Relaxed structures: In0.1875Ga0.8125Sb/In0.25Al0.75Sb on In0.125Al0.875Sb(001)

Each layer is strained to the substrate's lattice, and an alloy is one quasirandom cell.

Bulk In0.1875Ga0.8125Sb, strained in its (001) plane (In0.1875Ga0.8125Sb), relaxed in r2SCAN+rVV10:
{"group": "Pmm2", "cell": {"a": 8.782, "b": 8.782, "c": 12.341}, "sites": [["Ga", "1a", 0, 0, 0.063], ["Ga", "1a", 0, 0, 0.5633], ["Ga", "1b", 0, 0.5, 0.0626], ["Ga", "1b", 0, 0.5, 0.5628], ["Ga", "1d", 0.5, 0.5, 0.0617], ["Ga", "4i", 0.244, 0.252, 0.3104], ["Ga", "4i", 0.2444, 0.2517, 0.8147], ["In", "1c", 0.5, 0, 0.0625], ["In", "1c", 0.5, 0, 0.5625], ["In", "1d", 0.5, 0.5, 0.5624], ["Sb", "2e", 0.2385, 0, 0.1918], ["Sb", "2e", 0.2403, 0, 0.6939], ["Sb", "2f", 0.2387, 0.5, 0.692], ["Sb", "2f", 0.2483, 0.5, 0.1853], ["Sb", "2g", 0, 0.25, 0.9416], ["Sb", "2g", 0, 0.2515, 0.4397], ["Sb", "2h", 0.5, 0.25, 0.4241], ["Sb", "2h", 0.5, 0.2596, 0.9313]]}

A superlattice of the two layers (17 Al, 20 Ga, 11 In and 48 Sb atoms), relaxed in r2SCAN:
96
Lattice="8.7823 0 0 0 8.7823 0 0 0 37.3911" pbc="T T T"
Ga 4.424 0.005 0.765
In 8.762 0.004 0.798
Ga 4.419 4.387 0.809
Ga 8.753 4.387 0.814
Sb 2.31 0.004 2.347
Sb 2.214 4.387 2.292
Sb 6.481 0.002 2.409
Sb 6.567 4.389 2.355
Ga 2.255 2.208 3.837
Ga 2.255 6.574 3.83
Ga 6.534 2.208 3.878
Ga 6.534 6.575 3.874
Sb 0.012 2.192 5.257
Sb 0.013 6.59 5.254
Sb 4.384 2.207 5.455
Sb 4.383 6.576 5.451
Ga 4.387 -0.001 6.978
In 0.007 4.392 6.962
Ga 4.388 4.392 6.97
In 0.007 8.781 6.965
Sb 2.283 0 8.587
Sb 6.502 -0.001 8.58
Sb 2.299 4.391 8.568
Sb 6.487 4.391 8.562
Ga 2.249 2.206 10.076
Ga 6.535 2.207 10.077
Ga 2.249 6.575 10.076
Ga 6.535 6.575 10.077
Sb 0.004 2.277 11.505
Sb 0.004 6.505 11.504
Sb 4.388 2.185 11.651
Sb 4.388 6.596 11.65
Ga 0.008 4.391 13.103
Ga 4.384 4.391 13.127
In 0.01 8.781 13.124
Ga 4.384 8.781 13.176
Sb 2.205 4.392 14.644
Sb 6.58 4.392 14.61
Sb 6.512 8.781 14.733
Sb 2.273 8.781 14.766
Ga 2.227 2.232 16.212
Ga 6.558 2.233 16.164
Ga 2.227 6.55 16.218
Ga 6.558 6.549 16.167
Sb 8.761 2.28 17.642
Sb 8.759 6.502 17.649
Sb 4.417 2.222 17.746
Sb 4.419 6.56 17.753
Al 4.435 0.004 19.255
In 8.738 0.003 19.256
Al 4.426 4.387 19.305
Al 8.739 4.387 19.259
Sb 2.18 4.39 20.722
Sb 2.28 0.002 20.783
Sb 6.501 0.011 20.944
Sb 6.594 4.38 20.884
Al 6.576 6.575 22.428
In 2.202 2.212 22.464
Al 6.575 2.208 22.472
In 2.203 6.57 22.46
Sb 4.471 2.204 24.102
Sb 8.698 2.195 24.087
Sb 4.491 6.577 24.068
Sb 8.68 6.588 24.053
Al 4.427 4.405 25.596
Al 8.738 4.406 25.595
Al 4.429 8.767 25.596
Al 8.74 8.768 25.595
Sb 2.2 4.476 27.055
Sb 2.193 8.698 27.067
Sb 6.573 4.392 27.168
Sb 6.586 8.781 27.179
In 2.211 2.202 28.696
Al 6.571 2.202 28.692
Al 2.209 6.58 28.69
Al 6.573 6.58 28.693
Sb 8.771 6.51 30.189
Sb 4.49 2.181 30.336
Sb 8.684 2.274 30.272
Sb 4.404 6.599 30.253
Al 4.432 4.41 31.798
Al 8.727 4.414 31.831
Al 4.443 8.761 31.852
In 8.729 8.761 31.855
Sb 2.204 4.394 33.236
Sb 6.56 4.414 33.427
Sb 2.28 8.781 33.37
Sb 6.499 8.765 33.559
In 2.225 2.243 35.01
Al 6.556 2.239 35.01
In 2.226 6.541 35.016
Al 6.556 6.547 35.047
Sb 8.698 2.293 36.584
Sb 8.707 6.489 36.6
Sb 4.476 2.219 36.67
Sb 4.468 6.565 36.688
